Relaxed structures: amorphous In73Zn21Sn6 oxide

A learned potential made each cell by melting and quenching, and DFT then relaxed it at 0 K.

A cell of the glass, with its volume free (In30O58Sn2Zn9), relaxed in r2SCAN+rVV10:
99
Lattice="10.9672 0 0 0 10.9672 0 0 0 10.9672" pbc="T T T"
O 1.527 4.608 0.235
O 4.645 9.176 0.246
O 4.49 3.262 0.272
In 5.866 4.974 0.502
O 9.949 8.108 0.538
O 7.492 9.478 0.545
O 1.204 9.93 0.457
O 1.778 1.629 0.813
In 8.228 2.027 0.845
Zn 10.557 4.319 0.759
O 2.131 7.146 0.968
O 6.873 6.845 1.066
Sn 5.923 10.486 1.265
O 4.253 0.628 1.399
Zn 3.922 7.675 1.439
In 9.468 9.935 1.436
Zn 0.798 8.335 1.464
In 8.958 6.589 1.634
O 9.804 0.95 1.927
Zn 1.716 5.559 2.012
In 5.11 2.426 2.19
O 6.851 1.092 2.335
O 8.666 3.462 2.309
O 10.68 5.47 2.401
O 5.818 4.338 2.485
In 2.076 1.453 2.883
Zn 6.406 7.689 2.903
O 4.569 7.136 3.116
O 8.382 9.338 3.11
O 0.077 8.676 3.18
O 5.716 9.651 3.162
O 2.582 10.473 3.533
O 7.967 6.587 3.561
In 9.649 2.146 3.675
O 3.798 2.226 3.747
In 7.479 4.493 3.705
O 0.662 2.647 3.794
O 2.194 5.324 3.814
In 7.295 10.706 4.253
In 0.304 4.749 4.464
In 9.361 8.095 4.454
In 1.392 9.293 4.704
In 4.322 10.261 4.746
In 3.629 6.492 4.798
O 9.274 3.953 4.893
O 6.577 3.26 5.106
O 8.768 0.955 5.175
O 10.21 6.452 5.449
O 5.753 0.642 5.495
In 4.614 2.749 5.597
O 2.077 7.595 5.814
O 4.742 8.407 5.753
O 7.928 9.163 5.816
O 10.708 9.065 5.858
O 4.065 4.903 6.121
O 2.818 10.332 6.323
In 8.757 5.256 6.471
O 6.84 6.032 6.484
In 7.393 2.007 6.583
O 0.648 4.369 6.625
O 2.912 2.308 6.694
In 9.563 10.419 6.846
O 0.265 0.798 6.941
In 6.517 8.063 6.903
Zn 2.467 4.212 7.137
In 0.18 7.262 7.185
In 3.181 8.508 7.481
In 10.76 2.724 7.561
O 8.774 3.376 7.642
Sn 2.227 0.767 7.745
O 5.792 2.987 7.714
In 5.308 5.203 7.837
O 8.088 0.5 7.855
O 9.602 6.053 8.196
O 4.854 7.475 8.274
O 10.163 8.843 8.436
O 1.76 7.27 8.545
O 3.346 4.541 8.862
O 7.433 8.447 8.874
O 2.219 10.029 8.881
O 1.134 2.091 9.054
O 3.652 1.228 9.368
O 6.621 5.588 9.427
In 8.466 4.408 9.485
In 5.513 2.218 9.621
Zn 9.273 7.422 9.61
In 7.951 10.361 9.589
Zn 0.383 9.589 9.713
In 2.529 6.142 10.061
In 5.983 7.669 10.182
In 2.589 3.014 10.337
O 9.798 10.879 10.396
O 6.584 0.707 10.547
O 9.811 2.911 10.593
O 7.067 3.337 10.664
O 9.357 5.678 10.803
Zn 0.048 1.357 10.904
O 4.42 6.395 10.935
In 3.016 10.735 10.877

A cell of the glass, with its volume free (In30O59Sn3Zn8), relaxed in r2SCAN+rVV10:
100
Lattice="10.9573 0 0 0 10.9573 0 0 0 10.9573" pbc="T T T"
O 6.627 10.549 0.042
O 2.532 6.532 0.136
O 4.375 8.932 0.06
O 9.539 9.883 0.503
In 4.111 5.059 0.554
Zn 7.014 3.032 0.67
O 8.388 4.536 0.741
O 10.824 6.937 0.688
O 8.168 7.429 0.654
O 0.259 3.792 1.139
O 0.768 0.968 1.282
In 4.812 10.781 1.349
Zn 3.473 7.884 1.385
In 8.062 0.01 1.477
In 2.136 2.573 1.573
O 5.629 3.983 1.63
In 6.953 5.982 1.648
Zn 9.673 8.148 1.735
In 1.12 5.677 1.759
O 8.061 2.024 1.991
O 4.994 6.684 2.062
O 3.902 1.515 2.328
O 2.85 4.571 2.317
In 9.378 3.825 2.509
O 3.873 9.428 2.78
O 6.421 10.661 2.821
O 2.282 7.152 2.86
Zn 5.083 2.972 3.159
In 10.873 0.949 3.338
O 9.201 10.687 3.268
O 7.84 5.08 3.356
O 10.59 8.171 3.468
O 1.444 2.385 3.564
O 0.112 4.98 3.558
O 7.509 7.908 3.594
In 3.879 5.906 3.704
In 5.645 8.84 3.813
In 1.954 8.911 3.793
Zn 2.955 1.049 3.956
O 1.466 10.786 4.043
In 7.65 1.094 4.181
O 9.436 2.457 4.23
O 5.996 2.149 4.641
O 3.982 4.013 4.656
In 8.986 9.004 4.716
In 1.815 3.999 4.751
In 0.054 6.59 4.872
In 7.225 6.152 5.028
O 5.053 7.027 4.991
O 2.084 6.036 5.404
O 5.545 9.792 5.662
O 8.197 10.674 5.736
O 3.19 1.595 5.802
O 2.646 8.927 5.806
O 9.426 5.645 5.914
In 9.496 3.622 5.999
O 10.507 8.195 6.164
O 10.894 0.323 6.259
In 5.15 3.149 6.261
O 0.604 3.433 6.348
O 7.876 7.757 6.277
O 6.664 4.663 6.392
In 4.045 10.777 6.594
In 3.366 7.12 6.683
In 1.395 1.61 6.951
In 0.89 9.396 7.145
O 8.586 2.273 7.249
Sn 9.179 0.384 7.341
In 6.367 8.725 7.278
Zn 9.284 6.943 7.412
O 5.07 1.466 7.728
O 4.989 7.096 7.907
O 2.328 10.753 7.856
O 4.417 4.127 8.029
O 2.021 7.864 8.279
In 6.177 5.341 8.379
O 4.96 9.863 8.432
O 7.643 10.564 8.441
O 10.292 10.231 8.641
O 8.244 4.93 8.774
O 1.696 2.112 8.921
O 7.162 7.827 9.022
Zn 8.412 3 9.109
O 9.974 7.587 9.109
In 3.736 2.537 9.176
Sn 6.029 0.517 9.295
O 0.237 5.374 9.465
In 3.137 9.821 9.573
O 9.97 1.98 9.787
In 8.563 9.047 9.828
O 6.694 2.359 9.856
Sn 0.989 7.278 9.922
In 0.538 3.445 10.004
Zn 5.497 7.735 10.012
O 4.167 0.729 10.35
O 5.723 5.823 10.438
In 9.207 5.93 10.353
In 0.067 0.156 10.474
O 1.342 9.317 10.502
O 2.87 3.524 10.788

A cell of the glass, with its volume free (In30O58Sn2Zn9), relaxed in r2SCAN+rVV10:
99
Lattice="10.8802 0 0 0 10.8802 0 0 0 10.8802" pbc="T T T"
O 3.792 0.654 0.041
O 4.767 6.118 0.038
Zn 8.836 8.267 0.195
O 4.813 3.36 0.621
Zn 10.805 2.867 0.67
O 7.507 4.048 0.67
Zn 7.658 10.552 0.684
Zn 3.022 4.144 0.77
O 9.803 1.17 0.886
O 6.796 1.37 0.87
O 1.785 2.452 0.931
Zn 0.616 7.792 0.87
O 0.916 9.803 0.931
O 6.09 9.44 1.04
O 9.769 6.683 1.086
In 3.052 9.87 1.122
In 5.89 5.089 1.519
O 9.022 9.462 1.717
In 4.845 1.642 1.82
In 8.217 2.456 2.046
O 1.739 4.95 1.998
O 3.77 8.171 2.124
O 9.958 3.567 2.323
O 6.614 6.819 2.521
In 10.506 10.807 2.472
In 10.649 5.454 2.733
Zn 1.742 3.102 2.838
O 4.362 5.01 2.882
In 2.956 6.471 2.856
O 0.963 7.388 2.878
In 5.645 8.764 2.93
O 4.022 10.795 2.865
Zn 9.094 8.049 3.027
O 6.483 2.803 3.332
O 1.027 1.231 3.362
O 3.517 2.485 3.448
O 9.006 1.223 3.762
O 9.17 6.276 4.009
O 7.644 8.84 4.142
O 10.401 9.316 4.102
Sn 2.82 0.765 4.41
In 4.813 3.871 4.537
O 0.584 4.365 4.595
In 7.12 6.812 4.602
Sn 1.12 8.227 4.775
O 2.731 6.845 4.944
In 10.705 2.243 4.958
O 5.255 8.524 5.009
In 7.557 2.096 5.099
O 1.997 9.944 5.273
O 5.581 5.724 5.449
In 8.914 10.055 5.424
O 4.426 0.871 5.61
Zn 5.514 10.238 5.705
O 1.744 1.828 5.825
In 9.835 5.445 5.919
O 9.107 3.347 5.994
O 7.188 0.281 6.071
O 6.126 3.124 6.106
In 1.871 5.128 6.208
O 0.362 7.037 6.154
O 10.131 0.671 6.349
O 3.556 3.957 6.257
In 4.283 7.32 6.417
O 8.034 6.327 6.553
In 1.191 0.335 7.189
In 4.477 2.266 7.219
In 6.621 4.819 7.23
O 8.596 9.196 7.288
O 0.217 4.613 7.524
O 3.602 9.059 7.454
O 2.804 6.34 7.777
O 5.607 6.605 8.049
In 7.474 7.713 8.078
O 3.047 1.036 8.194
In 9.752 3.056 8.271
In 7.633 10.841 8.264
O 5.79 1.082 8.597
O 5.316 3.734 8.625
O 8.056 4.397 8.721
In 2.121 8.179 8.73
O 0.841 9.803 8.671
O 6.204 9.246 8.915
O 0.447 1.644 9.001
In 4.386 10.417 8.97
O 8.409 1.699 9.1
In 4.131 5.348 9.091
Zn 0.915 5.227 9.339
O 2.537 4.131 9.697
In 2.394 1.998 9.902
In 6.635 2.668 9.931
O 8.722 9.914 9.984
O 1.097 6.991 10.085
O 7.652 7.095 10.1
In 10.55 10.868 10.091
O 10.388 4.119 10.159
O 3.588 8.837 10.204
In 8.765 5.34 10.519
In 5.555 7.981 10.555

A cell of the glass, with its volume free (In30O59Sn3Zn8), relaxed in r2SCAN+rVV10:
100
Lattice="10.9255 0 0 0 10.9255 0 0 0 10.9255" pbc="T T T"
In 10.158 7.622 0.083
In 0.38 4.127 0.26
O 2.243 5.603 0.304
O 6.09 9.84 0.406
In 0.598 1.135 0.453
In 8.318 10.427 0.467
O 3.34 8.301 0.815
O 5.76 6.902 1.041
In 7.61 2.531 1.105
O 8.707 6.472 1.063
O 2.369 0.193 1.194
O 10.253 10.69 1.168
O 9.514 3.398 1.315
O 1.27 2.716 1.603
O 7.154 4.568 1.635
O 0.375 8.18 1.713
In 3.965 1.629 1.761
O 3.619 3.76 1.876
In 1.921 6.839 2.066
O 8.179 9.063 2.177
O 7.859 0.75 2.266
O 0.348 5.199 2.31
O 5.876 2.395 2.363
Zn 5.38 4.299 2.524
Sn 9.165 4.934 2.486
In 7.173 7.247 2.55
In 6.332 10.267 2.649
Zn 2.831 9.961 2.776
In 10.201 9.594 2.904
O 4.456 0.015 2.973
Sn 1.864 3.794 3.162
O 2.712 8.194 3.554
O 2.776 5.572 3.719
O 5.881 8.476 3.727
O 5.777 5.673 3.847
O 8.526 6.31 3.828
O 1.141 10.362 3.83
Zn 7.065 1.841 3.885
O 8.391 3.528 4.019
O 2.772 2.208 4.161
In 4.332 7.109 4.231
O 0.766 4 4.89
O 9.608 9.211 4.852
O 7.256 0.122 5.045
Zn 1.256 8.746 4.956
O 0.413 7.077 5.069
O 5.931 2.736 5.248
In 7.025 4.691 5.241
In 1.402 0.889 5.286
O 10.328 1.366 5.269
Zn 6.207 9.321 5.468
In 9.828 3.346 5.57
In 9.305 7.281 5.6
In 1.804 5.764 5.702
Zn 9.119 10.874 5.703
In 3.969 2.786 5.883
O 4.717 10.429 6.106
O 8.889 5.255 6.255
O 3.825 7.422 6.258
O 6.994 7.92 6.543
O 3.083 4.449 6.663
O 1.547 9.709 6.684
In 6.259 0.903 6.784
O 5.919 4.979 6.949
O 2.308 1.708 6.995
In 3.519 9.307 7.326
O 7.702 2.363 7.393
O 10.363 3.361 7.603
In 5.396 6.785 7.627
O 0.988 5.687 7.714
O 9.651 7.732 7.689
O 9.396 10.781 7.702
O 4.846 2.127 7.837
In 1.491 3.546 7.791
In 9.699 5.444 8.216
In 0.062 9.572 8.239
In 7.897 8.881 8.276
O 6.574 10.461 8.362
In 6.313 3.596 8.46
In 9.214 1.806 8.699
In 3.175 1.344 9.044
O 3.843 7.431 9.005
O 8.061 4.618 9.272
O 3.855 10.121 9.253
In 1.935 6.482 9.376
O 6.525 7.496 9.363
O 1.241 0.172 9.461
O 2.326 3.264 9.667
O 0.951 8.304 9.68
Zn 5.835 0.384 9.936
O 5.325 4.655 9.959
O 9.114 9.103 9.998
O 10.613 2.427 10.064
O 10.699 5.8 10.06
O 7.741 1.315 10.315
O 4.549 1.644 10.642
Sn 5.032 8.216 10.638
In 2.255 9.654 10.638
In 7.042 5.692 10.73
Zn 3.688 4.17 10.827

A cell of the glass, with its volume free (In30O58Sn2Zn9), relaxed in r2SCAN+rVV10:
99
Lattice="10.938 0 0 0 10.938 0 0 0 10.938" pbc="T T T"
Zn 2.303 5.386 0.11
O 8.719 1.22 0.404
O 9.37 6.945 0.523
O 6.384 2.847 0.804
O 5.96 8.28 0.826
O 9.179 4.195 0.907
O 6.905 5.817 0.885
In 1.748 9.087 0.941
O 3.621 9.988 1.303
In 2.163 2.556 1.367
O 8.249 9.582 1.493
In 10.039 10.763 1.642
In 7.065 1.025 1.652
O 0.189 1.855 1.699
O 2.501 4.541 1.895
In 10.357 5.609 1.865
In 7.771 7.563 1.962
In 7.265 4.235 2.13
In 5.155 9.323 2.586
O 0.923 10.061 2.556
O 3.413 1.724 2.78
O 0.686 6.863 2.919
O 6.134 0.214 3.223
O 8.672 6.017 3.189
O 8.124 2.765 3.306
O 0.125 4.358 3.539
Sn 1.99 5.335 3.624
In 2.505 0.032 3.72
O 9.333 0.372 3.655
In 10.244 2.409 3.696
O 5.865 4.373 3.742
O 3.537 6.649 3.666
O 6.444 7.877 3.668
In 4.635 2.595 4.228
O 3.931 9.457 4.225
Zn 7.563 0.801 4.54
O 0.863 1.329 4.604
In 5.412 6.239 4.66
In 10.208 6.666 4.653
O 2.947 3.973 4.923
O 9.421 8.547 4.99
Zn 7.493 8.884 5.041
In 2.684 8.027 5.137
In 10.562 10.338 5.098
In 7.704 3.797 5.233
O 1.56 9.768 5.305
O 3.668 1.116 5.473
O 6.297 2.186 5.494
O 1.33 6.286 5.462
O 9.29 2.571 5.694
In 2.007 2.304 6.005
O 7.292 10.539 6.062
O 9.305 5.516 6.183
O 4.201 6.696 6.308
O 6.461 5.012 6.357
O 6.692 7.887 6.519
In 2.775 5.251 6.762
Zn 3.186 10.639 6.781
O 10.208 10.916 7.115
O 2.965 8.741 7.209
In 6.071 1.099 7.261
O 0.783 3.465 7.287
In 7.75 6.404 7.371
In 5.04 8.426 7.546
In 9.789 2.088 7.632
O 2.096 0.981 7.741
O 3.585 3.627 7.709
Zn 8.423 10.213 7.663
In 10.676 5.192 7.839
Zn 5.483 4.277 8.011
O 4.885 10.528 8.108
O 7.984 1.143 8.244
O 1.653 5.989 8.37
O 0.384 8.545 8.42
O 9.336 6.498 8.767
In 0.682 10.613 8.759
O 5.814 2.572 8.877
In 2.088 2.727 9.001
O 9.374 3.792 9.021
O 6.583 5.698 9.044
Sn 2.224 7.873 8.951
O 8.075 9.011 9.121
O 0.105 1.576 9.329
O 4.252 7.691 9.31
O 2.399 9.8 9.803
Zn 7.277 1.722 9.935
In 9.869 8.235 9.904
In 8.329 5.3 10.234
In 4.147 10.814 10.292
O 4.093 4.905 10.461
O 3.305 1.851 10.584
Zn 4.858 3.148 10.585
O 1.186 3.775 10.617
In 5.311 6.543 10.662
Zn 7.17 9.529 10.716
O 6.127 0.219 10.79
In 10.212 2.678 10.856
O 1.762 7.245 10.876
O 10.857 9.834 10.856

A cell of the glass, with its volume free (In30O60Sn3Zn9), relaxed in r2SCAN+rVV10:
102
Lattice="11.0157 0 0 0 11.0157 0 0 0 11.0157" pbc="T T T"
O 4.73 0.241 0.024
In 10.851 7.913 0.098
O 10.976 1.36 0.214
O 3.349 9.007 0.489
O 9.378 9.437 0.612
In 1.734 2.657 0.709
O 4.659 6.343 0.783
O 3.842 3.397 0.938
Zn 2.865 7.116 0.919
O 6.618 8.462 0.887
In 9.254 2.214 1.157
Zn 0.014 10.702 1.167
In 6.187 1.03 1.347
O 7.528 6.309 1.891
In 3.136 10.451 1.956
O 10.747 7.307 2.12
O 2.177 1.249 2.167
O 7.292 2.687 2.265
Sn 5.685 7.192 2.318
In 8.272 9.049 2.378
O 7.663 10.983 2.442
O 1.386 3.823 2.457
O 9.752 4.421 2.499
O 2.388 6.263 2.628
O 1.035 10.003 2.641
O 4.919 0.071 2.723
In 3.543 4.404 2.665
Sn 0.423 5.545 2.68
O 10.073 1.426 2.998
O 4.172 8.362 3.122
In 7.731 4.64 3.154
O 5.377 5.395 3.319
Zn 0.201 8.577 3.601
O 6.739 8.3 3.711
Zn 10.364 3.232 3.915
In 1.076 0.781 3.954
In 8.011 1.311 3.957
Zn 2.974 7.349 4.24
O 9.398 8.852 4.183
O 3.57 3.356 4.416
In 5.357 9.841 4.36
O 8.531 3.243 4.743
O 0.445 5.427 4.7
O 2.963 0.188 4.845
O 6.181 0.759 4.993
O 1.451 8.243 5.025
O 7.593 5.784 5.062
Zn 8.069 7.66 5.149
O 0.555 2.503 5.211
In 4.295 1.718 5.399
In 5.414 5.55 5.403
In 1.975 4.104 5.566
O 3.319 5.96 5.618
O 8.8 0.573 5.763
O 0.425 10.8 5.955
O 4.478 9.14 6.134
O 5.91 3.725 6.249
O 7.47 9.307 6.338
In 9.646 9.711 6.302
In 0.589 6.806 6.37
In 2.409 9.811 6.363
In 7.974 4.156 6.546
In 10.273 1.631 6.711
O 9.767 7.663 6.733
In 6.972 0.549 7.003
O 2.958 2.922 7.08
O 5.61 6.558 7.191
O 4.982 1.178 7.299
O 1.261 5.098 7.364
O 1.962 7.959 7.606
In 6.013 8.566 7.634
O 8.083 2.279 7.706
In 3.558 6.578 7.727
Zn 4.809 3.413 7.766
O 9.129 5.004 7.997
O 0.224 2.377 8.297
Zn 8.903 6.9 8.286
O 2.493 10.658 8.397
O 9.787 10.726 8.356
Sn 1.847 3.635 8.664
O 3.607 4.833 8.888
O 6.416 10.419 8.859
O 4.389 8.215 9.047
In 4.16 0.955 9.167
O 7.627 8.095 9.213
In 0.645 0.564 9.305
O 5.407 2.725 9.521
In 2.348 8.833 9.538
In 7.504 2.977 9.606
Zn 10.206 4.679 9.735
O 2.427 1.965 9.805
In 8.355 10.219 9.833
O 6.692 5.03 9.93
O 9.632 6.553 10.194
O 0.964 4.206 10.368
O 1.621 7.083 10.488
O 0.713 9.8 10.465
In 4.812 4.577 10.592
In 5.273 9.283 10.597
O 7.808 1.095 10.841
O 8.972 3.697 10.815
In 7.618 6.609 10.825
